Relaxed surfaces of MoGa2 (Cmcm)

Miller indices refer to the conventional cell with roughly a = 3.6 Å, b = 13.7 Å, c = 3.6 Å. A slab's termination, or an adsorbate's site, needn't be the most stable one. Unless it was free, the lattice is the bulk crystal's, which may come from another functional.

A (010) slab with H added as an adsorbate (16 Ga, 1 H and 8 Mo atoms), relaxed in r2SCAN with the first 16 atoms held:
25
Lattice="3.6271 3.6445 0 -3.6271 3.6445 0 0 0 26.4773" pbc="T T F"
Ga 0 0.911 6.051
Ga 0 4.556 6.051
Mo -1.814 2.733 6.549
Mo 1.814 2.733 6.549
Ga 0 2.733 8.544
Ga 0 6.378 8.544
Ga -1.814 4.556 8.561
Ga 1.814 4.556 8.561
Mo 0 0.911 10.632
Mo 0 4.556 10.632
Ga -1.814 2.733 11.09
Ga 1.814 2.733 11.09
Ga -1.814 4.556 12.888
Ga 1.814 4.556 12.888
Mo 0 2.733 13.345
Mo 0 6.378 13.345
Ga -1.814 2.731 15.443
Ga 1.814 2.736 15.444
Ga -0.004 0.911 15.453
Ga 0.004 4.555 15.453
Mo 1.814 4.556 17.418
Mo -1.814 4.556 17.483
Ga 0 2.733 17.982
Ga 0 6.377 17.982
H -1.814 4.563 19.221

A (010) slab with H added as an adsorbate (16 Ga, 1 H and 8 Mo atoms), relaxed in r2SCAN with the first 16 atoms held:
25
Lattice="3.6271 3.6445 0 -3.6271 3.6445 0 0 0 26.4773" pbc="T T F"
Ga 0 0.911 6.051
Ga 0 4.556 6.051
Mo -1.814 2.733 6.549
Mo 1.814 2.733 6.549
Ga 0 2.733 8.544
Ga 0 6.378 8.544
Ga -1.814 4.556 8.561
Ga 1.814 4.556 8.561
Mo 0 0.911 10.632
Mo 0 4.556 10.632
Ga -1.814 2.733 11.09
Ga 1.814 2.733 11.09
Ga -1.814 4.556 12.888
Ga 1.814 4.556 12.888
Mo 0 2.733 13.345
Mo 0 6.378 13.345
Ga 0 0.911 15.403
Ga -1.814 2.733 15.402
Ga 1.814 2.733 15.402
Ga 0 4.556 15.41
Mo -1.882 4.556 17.437
Mo 1.882 4.556 17.437
Ga 0 2.865 17.975
Ga 0 6.246 17.975
H 0 0.911 18.436

A (010) slab (16 Ga and 8 Mo atoms), relaxed in r2SCAN with the first 16 atoms held:
24
Lattice="3.6271 3.6445 0 -3.6271 3.6445 0 0 0 26.4773" pbc="T T F"
Ga 0 0.911 6.051
Ga 0 4.556 6.051
Mo -1.814 2.733 6.549
Mo 1.814 2.733 6.549
Ga 0 2.733 8.544
Ga 0 6.378 8.544
Ga -1.814 4.556 8.561
Ga 1.814 4.556 8.561
Mo 0 0.911 10.632
Mo 0 4.556 10.632
Ga -1.814 2.733 11.09
Ga 1.814 2.733 11.09
Ga -1.814 4.556 12.888
Ga 1.814 4.556 12.888
Mo 0 2.733 13.345
Mo 0 6.378 13.345
Ga -0.002 0.911 15.432
Ga -1.814 2.732 15.416
Ga 1.814 2.734 15.417
Ga 0.002 4.555 15.432
Mo -1.814 4.556 17.425
Mo 1.814 4.556 17.425
Ga 0 2.733 17.927
Ga 0 6.377 17.927
